Relaxed structures from a DFT study of the gas-phase abstraction Cu(dmap)2 + H → Cu(CH3N(CH3)CHCH(CH3)O)(dmap) + H2; dmap: 1-dimethylamino-2-propoxide

They can include metastable forms and fragments. Learned potentials proposed many of the starting structures.

A free molecule (10 C, 1 Cu, 23 H, 2 N and 2 O atoms, singlet), relaxed in ωB97X-D3(BJ):
38
pbc="F F F"
Cu 0.422 -0.047 -0.056
C -2.439 0.825 2.666
H -2.625 -0.108 3.218
H -2.575 1.674 3.357
H -3.189 0.9 1.861
C -1.033 0.796 2.068
H -0.314 0.74 2.918
O -0.885 -0.308 1.225
C -0.753 2.098 1.299
H -1.563 2.239 0.566
H -0.735 2.981 1.968
N 0.505 1.979 0.543
C 1.69 2.118 1.391
H 1.641 1.403 2.224
H 2.586 1.896 0.794
H 1.773 3.141 1.807
C 0.579 2.881 -0.603
H 0.608 3.943 -0.291
H 1.481 2.645 -1.186
H -0.296 2.726 -1.251
C 2.954 -2.158 -0.946
H 3.002 -1.937 0.133
H 3.844 -1.72 -1.422
H 2.976 -3.251 -1.089
C 1.702 -1.535 -1.552
H 1.65 -1.827 -2.622
O 1.677 -0.131 -1.395
C 0.448 -1.942 -0.811
H 0.553 -2.511 0.12
N -0.728 -2.173 -1.465
C -1.06 -1.381 -2.637
H -1.82 -1.909 -3.232
H -1.466 -0.397 -2.33
H -0.175 -1.203 -3.257
C -1.889 -2.539 -0.661
H -2.604 -3.09 -1.291
H -2.366 -1.642 -0.233
H -1.573 -3.179 0.172

The reactants' complex (10 C, 1 Cu, 25 H, 2 N and 2 O atoms, singlet), relaxed in ωB97X-D3(BJ):
40
pbc="F F F"
Cu 0.239 0.98 0.35
C 0.71 2.505 -2.989
H 1.213 2.325 -3.954
H 1.443 2.939 -2.288
H -0.092 3.243 -3.144
C 0.133 1.218 -2.404
H -0.621 0.827 -3.12
O -0.549 1.454 -1.202
C 1.249 0.166 -2.263
H 2.118 0.661 -1.799
H 1.573 -0.18 -3.269
N 0.873 -0.956 -1.408
C -0.027 -1.867 -2.095
H -0.344 -2.672 -1.414
H -0.925 -1.329 -2.432
H 0.449 -2.336 -2.983
C 2.037 -1.652 -0.878
H 2.638 -0.956 -0.273
H 1.707 -2.471 -0.22
H 2.679 -2.086 -1.675
C 0.995 -0.621 3.95
H 0.929 0.316 4.527
H 2.057 -0.894 3.867
H 0.469 -1.418 4.501
C 0.408 -0.419 2.559
H 0.474 -1.387 2.011
O 1.125 0.585 1.886
C -1.062 0 2.609
H -1.128 0.923 3.205
H -1.723 -0.76 3.064
N -1.493 0.314 1.228
C -1.976 -0.877 0.522
H -1.222 -1.672 0.58
H -2.922 -1.24 0.965
H -2.133 -0.618 -0.533
C -2.499 1.38 1.166
H -3.443 1.067 1.65
H -2.115 2.276 1.674
H -2.682 1.626 0.111
H 1.436 1.607 -0.083
